Relaxed structures: P63/mmc La(0001) on Pm-3m CsPbF3(100)

9 cells of La(0001) on 5 of CsPbF3(100), with [1-100] along [011]; the film is strained by +4.5% and +0.6% in the plane and −2.4% along its normal. The learned potential PET-MAD placed the film on the substrate, for up to three pairs of terminations. DFT then relaxed up to 6 Å on each side of the interface, with the rest of the substrate held and the rest of the film rigid, and the same atoms of each slab alone.

The strained slab of P63/mmc La(0001) alone (La36), relaxed in r2SCAN+rVV10:
36
Lattice="4.8015 4.8015 0 -14.4045 9.603 0 0 0 21.6" pbc="T T F"
La 0.354 2.119 6.498
La -2.315 4.788 6.504
La 1.418 5.854 6.494
La -8.715 6.39 6.499
La -4.986 7.453 6.493
La -1.249 8.524 6.498
La -11.384 9.058 6.497
La -7.652 10.12 6.499
La -10.322 12.79 6.496
La -3.824 3.286 9.289
La -0.089 4.352 9.293
La 3.646 5.419 9.289
La -6.491 5.953 9.293
La -2.756 7.018 9.289
La -9.159 8.62 9.292
La -5.425 9.688 9.287
La -11.826 11.289 9.29
La -8.091 12.354 9.29
La 0.342 2.077 12.342
La -2.326 4.744 12.342
La 1.409 5.811 12.342
La -8.728 6.345 12.342
La -4.993 7.412 12.342
La -1.259 8.479 12.342
La -11.395 9.012 12.342
La -7.661 10.079 12.342
La -10.328 12.747 12.342
La -1.825 2.604 15.058
La 1.909 3.671 15.058
La -4.493 5.272 15.058
La -0.758 6.339 15.058
La -7.16 7.939 15.058
La -3.426 9.006 15.058
La -13.562 9.54 15.058
La -9.828 10.607 15.058
La -6.093 11.674 15.058

The interface (Cs20F60La36Pb20), relaxed in r2SCAN+rVV10:
136
Lattice="4.8015 4.8015 0 -14.4045 9.603 0 0 0 43.2" pbc="T T F"
Pb -2.411 2.399 7.517
Pb 2.391 2.399 7.517
Pb -7.212 7.2 7.517
Pb -2.411 7.2 7.517
Pb -7.212 12.002 7.517
F -0.001 2.4 7.927
F -2.412 4.804 7.927
F 2.389 4.804 7.927
F -9.604 7.201 7.927
F -4.803 7.201 7.927
F -0.001 7.201 7.927
F -12.015 9.605 7.927
F -7.214 9.605 7.927
F -2.412 9.605 7.927
F -9.604 12.003 7.927
F -2.404 2.399 9.725
F 2.397 2.399 9.725
F -7.206 7.201 9.725
F -2.404 7.201 9.725
F -7.206 12.002 9.725
Cs -4.807 4.801 9.865
Cs -0.006 4.801 9.865
Cs 4.796 4.801 9.865
Cs -9.608 9.602 9.865
Cs -4.807 9.602 9.865
Pb -2.401 2.401 12.216
F 0 2.401 12.216
Pb 2.401 2.401 12.216
F -7.202 4.802 12.216
F -2.401 4.801 12.216
F 2.401 4.802 12.216
F -9.603 7.202 12.216
Pb -7.202 7.202 12.216
F -4.802 7.202 12.216
Pb -2.401 7.202 12.216
F 0 7.202 12.216
F -12.004 9.603 12.216
F -7.202 9.603 12.216
F -9.603 12.004 12.216
Pb -7.202 12.004 12.216
Cs 0 0 14.616
F -2.401 2.401 14.616
F 2.401 2.401 14.616
Cs -4.801 4.801 14.616
Cs 0 4.801 14.616
F -7.202 7.202 14.616
F -2.401 7.202 14.616
Cs -9.603 9.603 14.616
Cs -4.801 9.603 14.616
F -7.202 12.004 14.616
Pb -2.401 2.401 17.017
F 0 2.401 17.017
Pb 2.401 2.401 17.017
F -7.202 4.802 17.017
F -2.401 4.801 17.017
F 2.401 4.802 17.017
F -9.603 7.202 17.017
Pb -7.202 7.202 17.017
F -4.802 7.202 17.017
Pb -2.401 7.202 17.017
F 0 7.202 17.017
F -12.004 9.603 17.017
F -7.202 9.603 17.017
F -9.603 12.004 17.017
Pb -7.202 12.004 17.017
Cs 0 0 19.418
F -2.401 2.401 19.418
F 2.401 2.401 19.418
Cs -4.801 4.801 19.418
Cs 0 4.801 19.418
F -7.202 7.202 19.418
F -2.401 7.202 19.418
Cs -9.603 9.603 19.418
Cs -4.801 9.603 19.418
F -7.202 12.004 19.418
F -2.388 4.897 21.366
F 0.077 7.194 21.372
F 0.012 2.322 21.542
F -7.281 4.865 21.496
F -9.524 7.196 21.464
F -12.039 9.661 21.468
F -7.271 9.675 21.525
F -9.526 11.989 21.504
F 2.341 4.937 21.583
F -4.697 7.135 21.552
Pb -2.384 2.462 21.716
Pb -2.351 7.221 21.722
Pb -7.195 12.066 21.717
Pb -7.202 7.219 21.823
Pb -12.001 11.99 21.869
Cs -4.755 4.816 23.575
Cs -4.904 9.599 23.589
Cs -9.515 9.682 23.633
Cs 4.631 4.778 23.704
Cs 0.125 4.858 23.723
F -2.303 6.466 24.279
F -7.82 12.194 24.278
F -3.127 2.506 24.525
F -6.736 9.994 25.785
F 2.639 4.344 26.157
La -2.364 6.817 26.623
La -7.403 12.194 26.593
La -2.981 3.059 26.814
La -11.325 11.537 26.969
La -8.121 8.372 27.115
La -5.811 5.988 27.287
La -4.641 9.601 27.412
La -0.47 0.665 27.63
La 0.533 4.41 27.613
La -0.576 8.061 29.724
La -10.642 8.664 29.689
La -9.477 12.236 29.805
La -1.629 4.329 29.904
La -4.192 6.952 30.021
La -6.916 9.781 30.071
La 1.343 1.822 30.159
La -7.952 5.999 30.178
La 2.068 5.559 30.314
La -2.338 2.736 33.027
La 1.397 3.803 33.027
La -5.005 5.403 33.027
La -1.271 6.47 33.027
La -7.673 8.071 33.027
La -3.938 9.137 33.027
La -14.075 9.671 33.027
La -10.34 10.738 33.027
La -6.606 11.805 33.027
La -4.505 3.263 35.743
La -0.77 4.33 35.743
La 2.964 5.397 35.743
La -7.172 5.931 35.743
La -3.438 6.997 35.743
La -9.84 8.598 35.743
La -6.105 9.665 35.743
La -12.507 11.266 35.743
La -8.773 12.332 35.743
